Relaxed structures from a DFT study of InP (F-43m); in shear on (111) along [1-10]

They can include metastable forms, forms that only their symmetry keeps from distorting, and reference structures, such as a clean host or a free molecule. Many lattices were held, and may come from another functional.

The crystal (1 In and 1 P atoms), relaxed in r2SCAN with its shear strain held at 1.4% and its other strains free:
2
Lattice="-2.0447 -1.2064 3.4096 2.1316 -1.2064 3.4096 0.0563 2.4102 3.4096" pbc="T T T"
P 0.039 -0.001 2.557
In 2.129 -1.206 3.41

The crystal (1 In and 1 P atoms), relaxed in r2SCAN with its shear strain held at 3.5% and its other strains free:
2
Lattice="-1.9785 -1.2153 3.4104 2.1929 -1.2153 3.4104 0.1437 2.4036 3.4104" pbc="T T T"
P 0.095 -0.007 2.557
In 2.187 -1.215 3.411

The crystal (1 In and 1 P atoms), relaxed in r2SCAN with its shear strain held at 7% and its other strains free:
2
Lattice="-1.8677 -1.2339 3.4107 2.2949 -1.2339 3.4107 0.2889 2.3885 3.4107" pbc="T T T"
P 0.19 -0.019 2.556
In 2.284 -1.234 3.413

The crystal (1 In and 1 P atoms), relaxed in r2SCAN with its shear strain held at 10.5% and its other strains free:
2
Lattice="-1.7535 -1.2681 3.4113 2.393 -1.2681 3.4113 0.4346 2.3611 3.4113" pbc="T T T"
P 0.285 -0.043 2.553
In 2.376 -1.269 3.417

The crystal (1 In and 1 P atoms), relaxed in r2SCAN with its shear strain held at 14% and its other strains free:
2
Lattice="-1.637 -1.3163 3.4113 2.4877 -1.3163 3.4113 0.5815 2.3224 3.4113" pbc="T T T"
P 0.38 -0.076 2.55
In 2.466 -1.318 3.42

The crystal (1 In and 1 P atoms), relaxed in r2SCAN with its shear strain held at 17.5% and its other strains free:
2
Lattice="-1.5201 -1.3707 3.4083 2.5808 -1.3707 3.4083 0.7296 2.2778 3.4083" pbc="T T T"
P 0.474 -0.114 2.543
In 2.554 -1.373 3.422

The crystal (1 In and 1 P atoms), relaxed in r2SCAN with its shear strain held at 21% and its other strains free:
2
Lattice="-1.4015 -1.435 3.4038 2.6722 -1.435 3.4038 0.8776 2.2241 3.4038" pbc="T T T"
P 0.568 -0.159 2.534
In 2.641 -1.438 3.423

The crystal (1 In and 1 P atoms), relaxed in r2SCAN with its shear strain held at 24.5% and its other strains free:
2
Lattice="-1.2818 -1.5067 3.3966 2.7623 -1.5067 3.3966 1.0258 2.1635 3.3966" pbc="T T T"
P 0.663 -0.209 2.523
In 2.726 -1.51 3.421

The crystal (1 In and 1 P atoms), relaxed in r2SCAN with its shear strain held at 28% and its other strains free:
2
Lattice="-1.1597 -1.5756 3.387 2.8559 -1.5756 3.387 1.1683 2.1029 3.387" pbc="T T T"
P 0.758 -0.258 2.508
In 2.814 -1.579 3.42

The crystal (1 In and 1 P atoms), relaxed in r2SCAN with its shear strain held at 35% and its other strains free:
2
Lattice="-0.9042 -1.7133 3.3612 3.0489 -1.7133 3.3612 1.4359 1.9785 3.3612" pbc="T T T"
P 0.954 -0.357 2.466
In 2.99 -1.718 3.416

The crystal (1 In and 1 P atoms), relaxed in r2SCAN with its shear strain held at 38.5% and its other strains free:
2
Lattice="-0.7654 -1.7744 3.3445 3.1529 -1.7744 3.3445 1.5511 1.9203 3.3445" pbc="T T T"
P 1.058 -0.402 2.436
In 3.079 -1.779 3.417

The crystal (1 In and 1 P atoms), relaxed in r2SCAN with its shear strain held at 31.5% and its other strains free:
2
Lattice="-1.034 -1.646 3.3755 2.9507 -1.646 3.3755 1.3058 2.0402 3.3755" pbc="T T T"
P 0.855 -0.309 2.489
In 2.901 -1.65 3.418

The crystal (1 In and 1 P atoms), relaxed in PBEsol with its shear strain held at 1.4% and its other strains free:
2
Lattice="-2.0355 -1.2008 3.3939 2.1214 -1.2008 3.3939 0.0566 2.3991 3.3939" pbc="T T T"
P 0.038 -0.001 2.545
In 2.119 -1.201 3.394

The crystal (1 In and 1 P atoms), relaxed in PBEsol with its shear strain held at 3.5% and its other strains free:
2
Lattice="-1.9694 -1.2092 3.3947 2.1829 -1.2092 3.3947 0.1429 2.3929 3.3947" pbc="T T T"
P 0.095 -0.006 2.545
In 2.177 -1.209 3.395

The crystal (1 In and 1 P atoms), relaxed in PBEsol with its shear strain held at 7% and its other strains free:
2
Lattice="-1.8591 -1.2281 3.3948 2.2842 -1.2281 3.3948 0.2877 2.3778 3.3948" pbc="T T T"
P 0.19 -0.019 2.544
In 2.273 -1.229 3.397

The crystal (1 In and 1 P atoms), relaxed in PBEsol with its shear strain held at 10.5% and its other strains free:
2
Lattice="-1.7454 -1.2621 3.3951 2.3817 -1.2621 3.3951 0.4329 2.3507 3.3951" pbc="T T T"
P 0.284 -0.042 2.541
In 2.365 -1.263 3.4

The crystal (1 In and 1 P atoms), relaxed in PBEsol with its shear strain held at 14% and its other strains free:
2
Lattice="-1.6294 -1.3101 3.3946 2.4757 -1.3101 3.3946 0.5793 2.3123 3.3946" pbc="T T T"
P 0.379 -0.075 2.537
In 2.453 -1.312 3.404

The crystal (1 In and 1 P atoms), relaxed in PBEsol with its shear strain held at 17.5% and its other strains free:
2
Lattice="-1.5129 -1.3648 3.3911 2.568 -1.3648 3.3911 0.7269 2.2676 3.3911" pbc="T T T"
P 0.473 -0.113 2.53
In 2.541 -1.367 3.405

The crystal (1 In and 1 P atoms), relaxed in PBEsol with its shear strain held at 21% and its other strains free:
2
Lattice="-1.3947 -1.4298 3.3861 2.6582 -1.4298 3.3861 0.8749 2.2134 3.3861" pbc="T T T"
P 0.567 -0.159 2.52
In 2.626 -1.432 3.405

The crystal (1 In and 1 P atoms), relaxed in PBEsol with its shear strain held at 24.5% and its other strains free:
2
Lattice="-1.2758 -1.4982 3.3781 2.7485 -1.4982 3.3781 1.022 2.154 3.3781" pbc="T T T"
P 0.661 -0.208 2.507
In 2.711 -1.501 3.404

The crystal (1 In and 1 P atoms), relaxed in PBEsol with its shear strain held at 31.5% and its other strains free:
2
Lattice="-1.0257 -1.6494 3.3514 2.9324 -1.6494 3.3514 1.3007 2.0204 3.3514" pbc="T T T"
P 0.855 -0.317 2.467
In 2.879 -1.652 3.398

The crystal (1 In and 1 P atoms), relaxed in PBEsol with its shear strain held at 35% and its other strains free:
2
Lattice="-0.8939 -1.7233 3.3325 3.0301 -1.7233 3.3325 1.4276 1.9497 3.3325" pbc="T T T"
P 0.957 -0.372 2.437
In 2.964 -1.725 3.394

The crystal (1 In and 1 P atoms), relaxed in PBEsol with its shear strain held at 28% and its other strains free:
2
Lattice="-1.1523 -1.5739 3.3667 2.8391 -1.5739 3.3667 1.1643 2.0891 3.3667" pbc="T T T"
P 0.757 -0.261 2.49
In 2.795 -1.577 3.402

The crystal (1 In and 1 P atoms), relaxed in RPBE with its shear strain held at 1.4% and its other strains free:
2
Lattice="-2.083 -1.2288 3.4736 2.1718 -1.2288 3.4736 0.0572 2.4557 3.4736" pbc="T T T"
P 0.039 -0.001 2.605
In 2.169 -1.229 3.474

The crystal (1 In and 1 P atoms), relaxed in RPBE with its shear strain held at 3.5% and its other strains free:
2
Lattice="-2.0154 -1.2365 3.4745 2.2352 -1.2365 3.4745 0.1449 2.4499 3.4745" pbc="T T T"
P 0.097 -0.006 2.605
In 2.23 -1.237 3.475

The crystal (1 In and 1 P atoms), relaxed in RPBE with its shear strain held at 7% and its other strains free:
2
Lattice="-1.902 -1.2543 3.4752 2.3399 -1.2543 3.4752 0.2915 2.4356 3.4752" pbc="T T T"
P 0.193 -0.018 2.604
In 2.329 -1.255 3.477

The crystal (1 In and 1 P atoms), relaxed in RPBE with its shear strain held at 10.5% and its other strains free:
2
Lattice="-1.7852 -1.2855 3.4764 2.4416 -1.2855 3.4764 0.4378 2.4104 3.4764" pbc="T T T"
P 0.29 -0.039 2.602
In 2.426 -1.287 3.481

The crystal (1 In and 1 P atoms), relaxed in RPBE with its shear strain held at 14% and its other strains free:
2
Lattice="-1.6662 -1.3295 3.4776 2.5399 -1.3295 3.4776 0.5853 2.375 3.4776" pbc="T T T"
P 0.386 -0.069 2.6
In 2.519 -1.331 3.486

The crystal (1 In and 1 P atoms), relaxed in RPBE with its shear strain held at 17.5% and its other strains free:
2
Lattice="-1.5463 -1.3802 3.477 2.6369 -1.3802 3.477 0.7331 2.3326 3.477" pbc="T T T"
P 0.482 -0.105 2.595
In 2.611 -1.383 3.49

The crystal (1 In and 1 P atoms), relaxed in RPBE with its shear strain held at 21% and its other strains free:
2
Lattice="-1.4241 -1.4418 3.4743 2.7312 -1.4418 3.4743 0.8813 2.2818 3.4743" pbc="T T T"
P 0.578 -0.147 2.588
In 2.7 -1.445 3.492

The crystal (1 In and 1 P atoms), relaxed in RPBE with its shear strain held at 24.5% and its other strains free:
2
Lattice="-1.3012 -1.5084 3.4691 2.8254 -1.5084 3.4691 1.0289 2.2258 3.4691" pbc="T T T"
P 0.674 -0.193 2.578
In 2.789 -1.513 3.493

The crystal (1 In and 1 P atoms), relaxed in RPBE with its shear strain held at 28% and its other strains free:
2
Lattice="-1.1764 -1.5776 3.4613 2.9203 -1.5776 3.4613 1.174 2.1661 3.4613" pbc="T T T"
P 0.771 -0.242 2.565
In 2.879 -1.583 3.492

The crystal (1 In and 1 P atoms), relaxed in RPBE with its shear strain held at 35% and its other strains free:
2
Lattice="-0.9135 -1.7063 3.4395 3.1185 -1.7063 3.4395 1.4424 2.0529 3.4395" pbc="T T T"
P 0.972 -0.333 2.527
In 3.058 -1.714 3.492

The crystal (1 In and 1 P atoms), relaxed in RPBE with its shear strain held at 38.5% and its other strains free:
2
Lattice="-0.7708 -1.7649 3.4244 3.224 -1.7649 3.4244 1.5588 1.9984 3.4244" pbc="T T T"
P 1.078 -0.375 2.499
In 3.149 -1.773 3.493

The crystal (1 In and 1 P atoms), relaxed in RPBE with its shear strain held at 31.5% and its other strains free:
2
Lattice="-1.0459 -1.6425 3.4528 3.0182 -1.6425 3.4528 1.3103 2.1092 3.4528" pbc="T T T"
P 0.871 -0.288 2.549
In 2.968 -1.649 3.494

The crystal (1 In and 1 P atoms), relaxed in RPBE with its shear strain held at 36.75% and its other strains free:
2
Lattice="-0.8438 -1.7389 3.4327 3.17 -1.7389 3.4327 1.5035 2.0229 3.4327" pbc="T T T"
P 1.024 -0.356 2.515
In 3.104 -1.747 3.492

The crystal (1 In and 1 P atoms), relaxed in RPBE with its shear strain held at 33.39% and its other strains free:
2
Lattice="-0.9748 -1.6781 3.4469 3.0724 -1.6781 3.4469 1.382 2.0778 3.4469" pbc="T T T"
P 0.925 -0.313 2.538
In 3.017 -1.685 3.494
